Relaxed structures: amorphous SiO2/HfO2 with an oxide layer of 50% Dy and 50% Te

Each slab has the added oxide between SiO2 below and HfO2 above. Learned potentials melted, quenched and relaxed it. DFT then relaxed only its middle, for up to 12 steps.

A slab (Dy4Hf24O110Si24Te4), relaxed in r2SCAN:
166
Lattice="10.5 0 0 0 10.5 0 0 0 30" pbc="T T F"
O 3.506 0.895 5.319
O 6.03 0.002 5.446
O 8.492 1.073 5.547
O 0.724 1.404 5.469
O 3.828 8.836 5.758
Si 4.524 10.298 5.982
Si 2.151 1.126 6.202
Si 9.848 1.529 6.326
O 1.508 7.546 6.319
Si 7.138 0.727 6.392
O 4.62 3.964 6.431
O 7.426 4.479 6.375
O 1.972 4.996 6.528
O 9.909 5.659 6.609
O 9.697 3.078 6.733
Si 2.565 8.672 6.802
O 1.912 10.171 6.924
O 6.497 2.115 6.962
Si 6.124 3.7 7.034
Si 0.924 6.165 6.993
O 2.488 2.455 7.098
Si 3.104 3.962 7.098
Si 8.919 4.444 7.081
O 4.598 0.019 7.62
O 9.974 0.565 7.639
O 7.571 10.186 7.575
O 3.237 8.404 8.277
Si 8.942 10.105 8.458
O 6.092 4.233 8.577
O 3.309 4.565 8.563
O 0.801 6.593 8.562
O 8.658 4.427 8.7
O 9.435 8.549 8.692
Si 4.135 9.627 8.905
Si 0.042 7.664 9.494
Si 7.353 4.157 9.625
O 3.007 0.015 9.729
O 8.631 0.077 9.975
O 0.976 8.859 10.001
O 5.264 9.424 10.021
Si 3.071 4.493 10.151
O 7.205 2.751 10.346
O 1.948 3.351 10.278
O 0.685 1.08 10.41
Si 1.634 10.232 10.537
O 9.978 6.636 10.619
O 7.785 5.222 10.846
O 2.811 5.978 10.847
O 10.076 3.733 10.994
Si 0.783 2.592 11.072
O 4.203 4.161 11.318
Si 9.452 5.236 11.275
Si 5.512 10.077 11.524
Si 8.339 10.348 11.541
O 5.626 1.199 11.644
O 6.994 9.477 11.818
Si 6.869 2.266 11.88
O 1.903 9.829 12.07
Si 3.672 5.489 12.227
O 8.151 1.291 12.255
O 9.482 9.546 12.389
O 1.15 2.234 12.593
O 4.448 9.58 12.611
O 9.435 5.53 12.845
O 6.77 3.474 12.902
O 4.95 6.188 12.934
Dy 7.079 5.656 13.122
Si 2.955 9.528 13.275
O 2.572 5.407 13.396
Si 1.357 1.417 13.975
O 2.643 0.408 14.146
Dy 0.797 6.489 14.125
O 2.796 8.143 14.051
O 7.783 7.465 14.32
Te 9.295 9.643 14.321
O 10.461 0.699 14.402
O 0.124 8.479 14.644
O 1.66 2.654 14.982
Dy 3.901 6.439 15.189
Te 8.789 3.753 15.383
O 7.446 5.176 15.421
O 10.134 5.217 15.454
O 4.011 4.257 15.577
O 7.779 1.871 15.686
Si 7.385 6.962 15.828
O 1.876 6.271 16.145
O 5.797 7.099 16.064
Te 3.177 2.758 16.181
Te 6.75 0.961 16.947
O 8.433 7.525 16.909
O 9.284 3.694 17.19
Hf 0.584 5.167 17.236
O 5.589 2.372 17.286
O 1.901 3.521 17.354
O 7.75 1.264 18.502
O 0.15 6.639 18.526
O 3.819 6.806 18.898
O 7.128 9.252 18.947
O 10.462 9.269 18.947
O 0.229 1.637 19.021
O 3.563 1.634 18.987
O 7.016 6.707 18.981
Hf 8.815 7.944 18.951
O 3.857 9.389 18.95
O 3.686 4.114 19.121
O 0.258 4.17 19.114
Dy 1.965 8.111 19.061
O 7.165 3.839 19.165
Hf 9.033 2.841 19.311
Hf 5.285 2.906 19.327
Hf 5.42 7.969 19.406
Hf 1.928 2.765 19.489
Hf 0.148 0.13 20.48
Hf 7.272 0.066 20.529
Hf 3.682 0.172 20.479
O 5.59 1.297 20.468
Hf 7.157 5.406 20.521
Hf 3.665 5.538 20.544
O 8.963 6.622 20.535
Hf 0.178 5.548 20.604
O 1.877 6.605 20.642
O 8.866 1.367 20.717
O 1.919 1.301 20.863
O 5.414 6.61 20.908
O 1.932 9.344 20.892
O 1.93 4.086 21.04
O 5.412 4.097 21.01
O 8.984 4.094 20.973
O 5.458 9.312 21.007
O 8.888 9.297 20.962
O 7.176 5.225 22.647
O 0.187 5.225 22.651
O 3.672 5.226 22.651
O 0.185 10.476 22.655
O 3.681 10.474 22.659
O 7.184 10.475 22.661
O 7.188 2.7 22.849
O 7.181 7.949 22.844
O 0.18 7.95 22.847
O 0.186 2.699 22.854
O 3.683 2.698 22.852
O 3.679 7.949 22.852
Hf 1.934 3.816 23.14
Hf 5.434 3.815 23.133
Hf 8.937 3.814 23.136
Hf 1.93 9.067 23.14
Hf 5.431 9.066 23.143
Hf 8.932 9.067 23.139
Hf 0.186 1.228 24.243
Hf 3.685 1.229 24.243
Hf 7.186 1.232 24.243
Hf 0.18 6.481 24.236
Hf 3.677 6.477 24.237
Hf 7.179 6.479 24.232
O 1.931 5.187 24.613
O 5.427 5.186 24.602
O 8.93 5.188 24.603
O 1.932 10.436 24.615
O 5.434 10.436 24.616
O 8.939 10.436 24.613
O 1.937 2.378 24.67
O 5.437 2.379 24.662
O 8.935 2.379 24.669
O 1.926 7.629 24.666
O 5.432 7.626 24.665
O 8.927 7.629 24.663

A slab (Dy4Hf24O110Si24Te4), relaxed in r2SCAN:
166
Lattice="10.5 0 0 0 10.5 0 0 0 30" pbc="T T F"
O 4.682 3.587 5.482
O 3.889 1.062 5.566
O 7.399 4.626 5.594
O 5.248 6.187 5.56
O 4.439 8.883 5.656
O 2.062 2.992 5.919
O 0.279 1.008 5.999
Si 5.783 4.693 5.978
Si 3.622 2.554 6.205
O 9.86 3.636 6.17
O 9.553 6.292 6.328
O 8.658 9.953 6.255
Si 5.192 7.603 6.354
Si 4.602 10.347 6.364
O 6.201 0.14 6.531
Si 0.587 2.57 6.491
Si 8.778 4.847 6.495
O 6.732 8.081 6.631
O 0.325 8.695 6.766
Si 10.162 10.208 6.796
Si 7.301 9.563 7.034
Si 10.303 7.266 7.42
O 5.727 4.439 7.57
O 4.367 7.405 7.725
O 3.867 2.398 7.825
O 4.069 10.345 7.909
O 8.222 4.952 8.041
O 1.017 6.368 8.036
O 0.714 2.523 8.107
O 10.142 0.188 8.35
O 7.586 9.566 8.636
Si 6.739 4.906 8.728
O 9.318 7.638 8.664
Si 4.22 1.172 8.851
Si 10.347 1.604 9.118
O 8.871 2.299 9.111
Si 4.479 6.776 9.198
O 3.168 5.847 9.448
O 5.968 6.156 9.376
O 5.667 1.208 9.622
Si 1.562 6.098 9.556
Si 8.504 8.636 9.621
O 6.806 3.808 9.888
O 3.193 1.118 10.087
Si 8.152 3.044 10.332
O 0.953 4.785 10.29
O 4.384 7.945 10.312
O 1.044 7.327 10.47
O 0.341 1.579 10.619
O 9.654 9.29 10.571
O 7.552 7.924 10.71
O 1.675 9.725 10.779
O 9.052 4.123 11.082
Si 6.221 1.127 11.157
Si 0.536 8.679 11.166
Si 2.795 0.208 11.366
O 7.629 1.927 11.365
Si 0.015 4.565 11.596
O 6.593 10.157 11.629
Si 4.258 8.185 11.919
O 3.929 9.797 12.047
Si 7.085 8.67 12.091
Si 0.637 1.743 12.202
O 5.21 1.953 12.177
O 2.123 1.183 12.478
O 0.576 3.322 12.51
O 10.377 5.851 12.526
O 5.726 7.939 12.611
O 3.218 7.235 12.652
O 0.379 8.616 12.808
O 10.025 0.887 13.04
Te 5.919 3.487 13.152
O 8.194 8.729 13.233
O 4.323 4.154 13.783
Te 9.973 9.746 14.073
Dy 3.126 5.956 14.348
O 6.574 2.438 14.547
Hf 10.071 5.817 14.496
O 8.792 4.499 14.836
O 1.25 4.927 14.935
O 1.126 10.066 14.913
O 4.562 0.011 15.314
Te 6.362 0.246 15.302
O 3.103 7.555 15.901
O 10.082 7.141 15.985
O 6.14 4.663 16.253
Dy 2.673 9.839 16.259
O 3.41 5.029 16.439
Dy 7.94 3.453 16.452
O 6.788 9.207 16.471
Dy 1.609 3.454 16.592
O 2.772 1.616 16.729
O 6.77 1.398 16.781
O 10.113 2.527 17.06
Si 4.82 4.563 17.09
Te 6.648 7.702 17.619
Hf 3.086 6.874 17.755
O 4.501 3.219 17.927
Hf 10.189 6.961 17.947
O 1.502 8.175 17.921
O 4.704 8.202 17.938
O 8.909 5.329 18.078
O 8.546 8.229 18.064
O 1.36 5.503 18.199
O 1.51 0.204 18.43
O 4.867 0.15 18.381
O 4.843 5.631 18.369
O 8.532 0.512 18.661
Hf 3.354 1.512 18.66
Hf 10.363 1.492 18.748
Hf 6.537 1.321 18.84
O 7.321 3.169 18.803
O 1.779 2.804 18.898
O 6.631 8.249 19.515
Hf 8.497 4.456 19.843
O 10.235 8.13 19.809
O 10.012 3.047 19.944
Hf 5.012 4.221 19.938
O 3.139 7.991 19.892
Hf 1.461 9.197 19.856
Hf 4.755 9.199 19.878
Hf 8.557 9.358 19.868
O 4.99 2.232 19.961
Hf 1.269 4.407 19.969
O 3.184 0.097 20.386
O 6.699 0.053 20.432
O 10.278 0.09 20.431
O 3.18 4.99 20.409
O 6.694 5.234 20.456
O 10.178 5.536 20.461
O 1.436 4.114 22.078
O 4.935 4.113 22.077
O 8.43 4.115 22.08
O 1.445 9.364 22.074
O 4.947 9.363 22.078
O 8.441 9.366 22.074
O 1.438 1.393 22.267
O 4.939 1.392 22.274
O 8.438 1.396 22.271
O 1.439 6.642 22.271
O 4.941 6.643 22.274
O 8.44 6.643 22.273
Hf 3.188 0.279 22.557
Hf 6.689 0.279 22.561
Hf 10.188 0.281 22.553
Hf 3.189 5.529 22.558
Hf 6.689 5.528 22.562
Hf 10.188 5.529 22.56
Hf 1.436 2.865 23.661
Hf 4.936 2.867 23.663
Hf 8.435 2.865 23.664
Hf 1.442 8.117 23.659
Hf 4.944 8.116 23.664
Hf 8.442 8.116 23.661
O 3.184 4.164 24.035
O 6.679 4.161 24.038
O 10.181 4.161 24.034
O 3.193 9.415 24.035
O 6.695 9.412 24.037
O 10.191 9.412 24.026
O 3.183 1.721 24.083
O 6.687 1.718 24.088
O 10.188 1.718 24.084
O 3.191 6.973 24.083
O 6.693 6.969 24.089
O 10.193 6.97 24.088

A slab (Dy4Hf24O110Si24Te4), relaxed in r2SCAN:
166
Lattice="10.5 0 0 0 10.5 0 0 0 30" pbc="T T F"
O 6.951 3.549 5.337
O 6.337 0.711 5.406
O 4.456 2.57 5.707
O 8.089 6.135 5.662
O 9.718 8.455 5.719
Si 6.037 2.273 5.848
O 7.079 8.586 5.889
O 1.895 8.942 5.871
O 0.237 0.528 6.013
O 2.039 2.406 6.344
Si 7.242 4.876 6.309
Si 8.378 7.651 6.254
Si 0.393 9.435 6.312
Si 6.135 9.835 6.328
O 3.613 6.975 6.398
O 4.548 9.423 6.378
O 5.799 5.492 6.702
Si 3.227 8.515 6.726
O 9.952 2.892 6.835
Si 0.662 1.818 6.92
Si 3.451 2.865 6.963
O 3.433 4.455 7.245
Si 4.321 5.8 7.269
O 6.229 2.314 7.446
O 8.01 4.345 7.653
O 8.595 7.397 7.842
O 6.647 10.227 7.825
O 0.296 9.447 7.926
Si 8.977 3.139 8.117
O 2.76 8.645 8.3
Si 6.831 1.205 8.446
O 3.767 2.085 8.38
O 0.946 1.65 8.53
O 8.358 1.677 8.548
O 4.397 6.359 8.765
Si 1.286 8.733 8.987
O 0.512 7.299 9.164
Si 9.343 7.478 9.282
O 9.885 3.47 9.464
Si 0.615 2.47 9.862
Si 3.519 2.552 9.931
O 6.504 1.102 9.995
O 8.696 8.752 10.081
O 2.012 3.177 10.211
O 8.879 6.199 10.229
Si 4.431 7.121 10.182
O 4.503 3.768 10.326
O 5.349 8.398 10.301
O 1.357 9.596 10.328
O 2.888 7.014 10.755
O 3.684 1.294 10.901
Dy 8.293 0.477 11.047
O 0.153 1.353 10.997
O 5.357 6.116 11.184
Dy 7.147 7.841 11.429
Si 4.74 4.673 11.641
O 0.663 5.491 11.562
Si 0.87 10.429 11.623
Si 9.538 5.713 11.69
Si 2.131 6.166 11.947
O 8.679 4.36 12.088
O 3.3 5.045 12.353
O 7.278 9.686 12.443
O 10.184 9.769 12.444
Si 3.527 0.99 12.494
O 5.955 4.036 12.469
O 2.117 0.164 12.601
O 7.567 1.951 12.575
O 9.119 6.922 12.668
Si 7.471 3.542 12.824
O 4.766 0.198 13.092
O 1.825 7.156 13.183
O 3.264 2.361 13.325
Hf 6.578 0.399 13.924
Dy 10.459 8.23 14.077
O 7.532 3.844 14.433
O 8.543 0.564 14.694
O 4.63 7.823 14.787
O 5.653 2.017 14.937
Hf 3.528 2.854 15.191
Te 3.064 6.741 15.158
O 4.923 4.37 15.289
O 10.484 5.936 15.251
O 8.678 7.956 15.309
Si 6.266 3.462 15.403
O 6.314 9.75 15.523
O 2.125 4.158 15.649
O 1.891 8.195 15.588
Te 9.828 1.243 15.817
Te 8.72 6.198 15.92
O 2.516 1.309 16.207
O 0.223 10.09 16.185
Te 5.412 8.456 16.484
O 9.432 3.914 16.793
O 6.726 3.396 16.926
O 4.028 9.61 16.935
Hf 0.734 4.716 16.967
O 3.71 6.774 16.992
Hf 2.04 9.641 17.154
O 8.763 1.275 17.361
O 9.54 6.522 17.598
Si 2.452 2.017 17.709
O 3.912 2.735 17.743
O 1.144 2.932 17.863
Hf 8.592 3.182 18.512
Hf 5.619 3.622 18.635
O 1.649 5.462 18.609
O 1.852 8.359 18.634
O 2.068 0.738 18.656
O 7.298 4.865 18.818
O 7.635 8.283 19
Hf 3.378 6.611 19.063
Dy 8.279 0.093 19.3
O 6.887 2.252 19.317
O 4.499 5.068 19.385
Hf 8.5 6.406 19.438
O 4.652 8.064 19.487
O 9.682 4.537 19.585
O 9.584 1.887 19.819
O 10.193 9.896 19.966
Hf 0.864 1.241 20.461
Hf 0.877 4.99 20.477
O 10.164 6.836 20.49
Hf 6.27 8.32 20.55
Hf 0.934 8.46 20.491
O 1.664 3.109 20.843
O 2.227 6.634 20.873
O 7.266 6.662 21.012
O 7.122 10.055 20.986
O 1.999 10.109 21.056
O 0.776 1.362 22.631
O 6.024 1.362 22.637
O 0.776 4.862 22.632
O 6.025 4.862 22.638
O 0.776 8.361 22.633
O 6.026 8.361 22.637
O 3.303 1.357 22.833
O 8.551 1.357 22.833
O 3.303 4.857 22.831
O 8.552 4.858 22.832
O 3.304 8.357 22.829
O 8.554 8.356 22.833
Hf 2.191 3.107 23.116
Hf 7.439 3.107 23.121
Hf 2.191 6.607 23.115
Hf 7.44 6.607 23.121
Hf 2.191 10.107 23.116
Hf 7.44 10.106 23.122
Hf 4.776 1.355 24.222
Hf 10.028 1.356 24.217
Hf 4.775 4.856 24.221
Hf 10.027 4.857 24.218
Hf 4.775 8.355 24.22
Hf 10.028 8.355 24.219
O 0.823 3.108 24.588
O 3.631 3.108 24.644
O 6.072 3.109 24.596
O 8.883 3.107 24.644
O 0.824 6.609 24.59
O 3.63 6.606 24.643
O 6.071 6.61 24.595
O 8.882 6.606 24.646
O 0.823 10.111 24.589
O 3.631 10.106 24.644
O 6.071 10.109 24.594
O 8.883 10.106 24.645

A slab (Dy4Hf24O110Si24Te4), relaxed in r2SCAN:
166
Lattice="10.5 0 0 0 10.5 0 0 0 30" pbc="T T F"
O 7.549 8.555 5.379
O 10.416 8.448 5.515
O 9.002 6.321 5.56
O 5.518 10.246 5.723
O 6.22 2.295 5.91
Si 8.935 7.883 5.92
O 3.552 1.296 6.02
O 8.865 1.651 6.103
O 2.268 9.375 6.132
O 0.997 1.225 6.249
O 2.024 6.709 6.172
O 0.493 4.634 6.318
Si 5.123 1.172 6.4
O 8.237 4.099 6.37
Si 1.264 8.144 6.419
Si 6.49 9.203 6.457
Si 7.66 2.62 6.622
Si 9.44 5.14 6.588
Si 2.34 0.419 6.654
Si 1.809 5.321 7.039
Si 10.136 1.412 7.073
O 3.163 4.462 7.341
O 5.609 8.139 7.313
O 8.773 8.165 7.528
O 7.305 10.165 7.506
O 9.89 0.076 7.952
O 5.156 1.197 8.038
O 0.75 8.021 7.968
O 10.246 2.674 8.102
O 9.471 5.821 8.066
O 7.465 2.416 8.226
Si 8.641 9.618 8.23
O 2.434 0.303 8.264
O 1.423 5.681 8.592
O 5.323 3.706 8.738
Si 4.047 4.688 8.733
O 4.529 6.225 8.744
Si 0.167 6.698 8.764
Si 5.025 7.752 8.789
Si 6.013 2.256 8.935
O 3.753 8.69 9.205
Si 2.8 9.915 9.592
Si 10.039 2.699 9.76
O 8.515 9.347 9.778
O 6.132 8.163 9.936
O 3.229 4.153 10.028
O 10.205 7.134 10.21
O 1.075 2.469 10.299
O 9.706 4.214 10.333
O 8.954 1.673 10.444
O 6.289 1.919 10.461
O 1.663 9.195 10.515
O 3.525 0.468 10.596
Si 7.313 8.91 10.767
Si 2.194 3.425 11.012
Si 7.568 1.398 11.351
O 7.11 10.304 11.565
Si 9.579 7.474 11.653
O 7.986 7.764 11.71
O 1.421 4.644 11.785
Si 10.302 4.63 11.799
Si 3.167 0.879 12.119
O 2.884 2.479 12.136
Si 1.465 8.991 12.142
O 10.338 8.736 12.31
O 9.791 6.045 12.418
O 1.961 10.46 12.713
O 7.583 2.084 12.783
O 9.872 3.44 12.806
O 2.091 7.756 12.949
O 4.499 0.651 12.992
Te 8.385 3.743 13.97
O 5.731 8.91 14.139
Te 5.605 0.285 14.452
Dy 1.766 6.517 14.71
O 8.083 9.784 14.749
O 9.605 4.923 14.963
O 3.458 5.16 15.007
O 8.798 2.43 15.225
Te 7.347 8.124 15.237
O 4.237 0.007 15.721
O 4.973 3.029 15.899
Te 3.011 3.579 15.906
O 2.413 8.021 16.023
Dy 9.015 0.486 16.373
O 1.465 4.816 16.624
O 5.959 8.288 16.65
O 0.244 1.65 16.84
Dy 9.793 3.818 16.835
O 7.199 4.292 16.836
Hf 3.982 8.792 16.805
Si 6.226 3.006 16.904
O 8.413 8.396 16.869
O 6.985 1.554 16.953
O 3.172 3.383 17.871
O 9.091 5.705 18.318
O 3.232 9.921 18.338
O 3.714 7.285 18.38
Dy 1.695 1.327 18.457
Hf 7.221 8.526 18.545
O 8.478 10.383 18.517
O 5.825 3.091 18.566
O 0.634 9.883 18.648
O 8.461 2.993 18.712
O 0.62 3.334 18.747
O 0.982 6.692 18.734
O 5.926 10.15 18.733
Hf 1.865 4.888 18.758
O 6.383 6.648 18.796
Hf 7.37 4.865 18.933
Hf 7.202 1.348 19.114
Hf 1.955 8.396 19.136
O 8.693 8.221 19.917
O 3.43 1.5 20.019
O 3.453 4.946 20.009
Hf 9.856 6.486 20.096
Hf 4.757 6.754 20.102
Hf 4.511 3.186 20.185
Hf 9.8 10.087 20.16
Hf 4.492 10.179 20.179
Hf 9.788 3.071 20.273
O 0.616 1.337 20.52
O 8.601 1.309 20.584
O 5.911 4.839 20.588
O 8.615 4.848 20.588
O 0.723 4.909 20.621
O 5.905 8.433 20.591
O 3.35 8.482 20.577
O 5.865 1.447 20.661
O 0.61 8.367 20.692
O 4.751 3.141 22.294
O 10.003 3.144 22.284
O 4.752 6.638 22.293
O 10.004 6.637 22.283
O 4.756 10.138 22.291
O 10.007 10.136 22.283
O 2.031 3.133 22.485
O 7.278 3.137 22.488
O 2.031 6.633 22.487
O 7.28 6.636 22.489
O 2.034 10.133 22.482
O 7.281 10.136 22.484
Hf 0.921 1.382 22.767
Hf 6.168 1.385 22.777
Hf 0.917 4.883 22.77
Hf 6.166 4.887 22.779
Hf 0.921 8.382 22.768
Hf 6.169 8.386 22.777
Hf 3.502 3.132 23.878
Hf 8.756 3.136 23.871
Hf 3.503 6.632 23.878
Hf 8.757 6.634 23.872
Hf 3.503 10.132 23.875
Hf 8.757 10.134 23.869
O 4.799 1.386 24.249
O 10.051 1.388 24.237
O 10.049 4.888 24.244
O 4.799 8.385 24.248
O 10.051 8.384 24.239
O 2.357 1.381 24.299
O 7.612 1.385 24.298
O 2.356 4.88 24.3
O 4.796 4.887 24.252
O 7.609 4.886 24.302
O 2.357 8.384 24.299
O 7.611 8.387 24.299

A slab (Dy4Hf24O110Si24Te4), relaxed in r2SCAN:
166
Lattice="10.5 0 0 0 10.5 0 0 0 30" pbc="T T F"
O 6.747 2.186 5.537
O 5.884 4.93 5.451
O 7.482 9.965 5.603
O 4.007 6.961 5.736
O 6.456 7.503 5.749
O 4.28 2.982 5.9
O 2.08 8.963 5.944
O 2.395 1.121 6.019
Si 5.82 3.424 6.107
O 1.711 3.65 6.103
O 1.597 6.34 6.073
Si 5.43 6.338 6.179
Si 7.099 0.85 6.404
Si 2.645 7.499 6.425
Si 7.484 8.54 6.415
Si 2.865 2.581 6.54
O 9.919 5.189 6.523
O 8.898 7.745 6.462
Si 1.023 4.974 6.714
Si 1.762 10.338 6.774
O 0.201 0.15 7.103
O 5.765 0.5 7.303
O 8.332 1.097 7.424
Si 9.241 6.435 7.352
O 6.34 3.605 7.648
O 5.428 6.012 7.794
O 7.943 5.783 8.043
O 2.886 7.628 8.03
O 7.07 8.876 7.963
O 3.097 2.569 8.139
Si 9.657 0.679 8.234
O 2.472 10.2 8.218
O 1.308 4.886 8.316
Si 6.574 5.019 8.431
O 10.321 6.966 8.473
Si 6.027 9.979 8.554
O 10.076 2.051 9.028
Si 3.154 8.936 8.952
O 4.735 9.194 9.082
Si 0.471 5.75 9.424
O 9.376 10.28 9.549
Si 3.142 2.738 9.751
O 6.434 0.334 9.864
O 6.676 4.757 9.989
O 10.123 4.502 10.105
Si 0.088 2.95 10.223
O 4.026 1.486 10.288
O 3.776 4.14 10.29
O 1.655 2.688 10.403
O 2.684 8.605 10.45
O 1.169 6.473 10.652
Si 5.482 1.122 10.923
Si 9.587 0.245 11.114
O 6.262 2.467 11.261
O 9.74 2.106 11.428
Si 6.629 4.021 11.431
Si 2.271 7.366 11.41
O 0.61 10.312 11.431
Si 3.876 4.769 11.824
O 3.475 6.366 11.788
O 8.457 10.309 12.074
O 8.035 4.024 12.189
O 5.463 4.789 12.236
O 5.188 0.274 12.265
O 1.681 8.107 12.745
Si 9.165 3.04 12.85
O 3.038 3.929 12.87
Te 1.708 10.029 13.025
O 10.348 3.953 13.375
Si 4.902 0.05 13.838
O 8.705 2.005 13.951
O 3.84 9.394 14.132
Dy 8.5 10.226 14.236
O 8.083 8.042 14.251
O 0.377 10.034 14.263
O 4.322 1.491 14.576
O 6.258 10.47 14.746
Dy 2.91 3.486 14.95
Te 4.465 6.919 15.03
O 4.593 5.044 15.185
Dy 10.064 4.062 15.53
O 8.13 5.488 15.469
Si 7.857 7.113 15.493
O 1.188 2.35 15.627
O 1.568 5.306 15.632
O 6.165 7.056 15.924
O 6.653 2.513 16.033
Te 5.316 1.297 16.309
O 9.188 10.358 16.38
Dy 6.343 4.591 16.526
Te 1.04 6.924 16.532
O 3.445 7.113 16.603
O 8.611 7.686 16.825
Hf 0.45 0.955 16.887
O 4.133 2.779 16.887
O 1.651 9.808 17.02
O 9.518 2.672 17.063
O 10.269 5.777 17.393
Hf 8.433 9.727 18.079
O 5.103 5.191 18.234
O 1.902 1.398 18.339
O 1.707 7.413 18.337
O 7.144 0.931 18.452
O 7.663 4.678 18.459
O 2.392 4.621 18.581
O 7.11 8.095 18.6
Hf 2.789 9.958 18.634
Hf 8.657 6.569 18.705
O 9.739 0.651 18.755
Hf 8.766 2.418 18.838
Hf 3.255 2.754 18.882
Hf 3.563 6.379 18.851
O 4.229 8.408 19.042
O 4.296 0.759 19.127
O 9.638 8.46 19.131
O 4.966 3.05 19.944
O 10.064 3.349 19.868
Hf 6.167 4.699 20.001
Hf 6.017 1.208 20.125
O 10.109 6.16 20.085
Hf 0.992 4.569 20.156
Hf 0.731 7.89 20.181
Hf 5.938 8.049 20.157
O 1.919 9.558 20.343
O 4.839 6.267 20.428
O 7.373 2.797 20.493
O 7.39 6.416 20.502
O 2.268 3.03 20.62
O 2.181 6.399 20.582
O 6.865 9.867 20.594
O 0.906 1.117 22.234
O 6.157 1.114 22.236
O 0.902 4.604 22.244
O 6.153 4.604 22.238
O 0.904 8.103 22.233
O 6.155 8.104 22.231
O 3.43 1.107 22.425
O 8.68 1.111 22.432
O 3.427 4.603 22.438
O 8.678 4.607 22.441
O 3.426 8.101 22.422
O 8.677 8.109 22.429
Hf 2.31 2.854 22.724
Hf 7.562 2.858 22.726
Hf 2.31 6.351 22.723
Hf 7.562 6.357 22.721
Hf 2.314 9.855 22.711
Hf 7.565 9.859 22.719
Hf 4.896 1.104 23.815
Hf 10.15 1.108 23.819
Hf 4.898 4.602 23.821
Hf 10.146 4.606 23.827
Hf 4.895 8.102 23.811
Hf 10.146 8.107 23.816
O 3.747 2.85 24.25
O 0.938 2.854 24.198
O 6.186 2.856 24.195
O 0.937 6.359 24.195
O 3.748 6.357 24.247
O 6.186 6.356 24.187
O 8.996 6.362 24.249
O 0.938 9.859 24.178
O 3.747 9.852 24.236
O 6.186 9.855 24.183
O 8.999 9.858 24.247
O 8.998 2.857 24.255
